Relaxed surfaces of S3Al5As3 (P3m1)

Miller indices refer to the conventional cell with roughly a = 3.8 Å, c = 18.7 Å. A slab's termination, or an adsorbate's site, needn't be the most stable one. Unless it was free, the lattice is the bulk crystal's, which may come from another functional.

A (0001) slab (5 Al, 3 As and 3 S atoms), relaxed in r2SCAN+rVV10 with the first 3 atoms held:
11
Lattice="3.82 0 0 -1.91 3.3082 0 0 0 29.5042" pbc="T T F"
S 1.91 1.103 13.354
Al 0 0 14.812
As 0 2.205 15.921
S 0 0 6.952
Al 0 2.205 7.829
As 0 2.205 10.201
Al 1.91 1.103 11.156
Al 0 2.205 18.294
As 1.91 1.103 19.272
Al 1.91 1.103 21.643
S 0 2.205 22.546
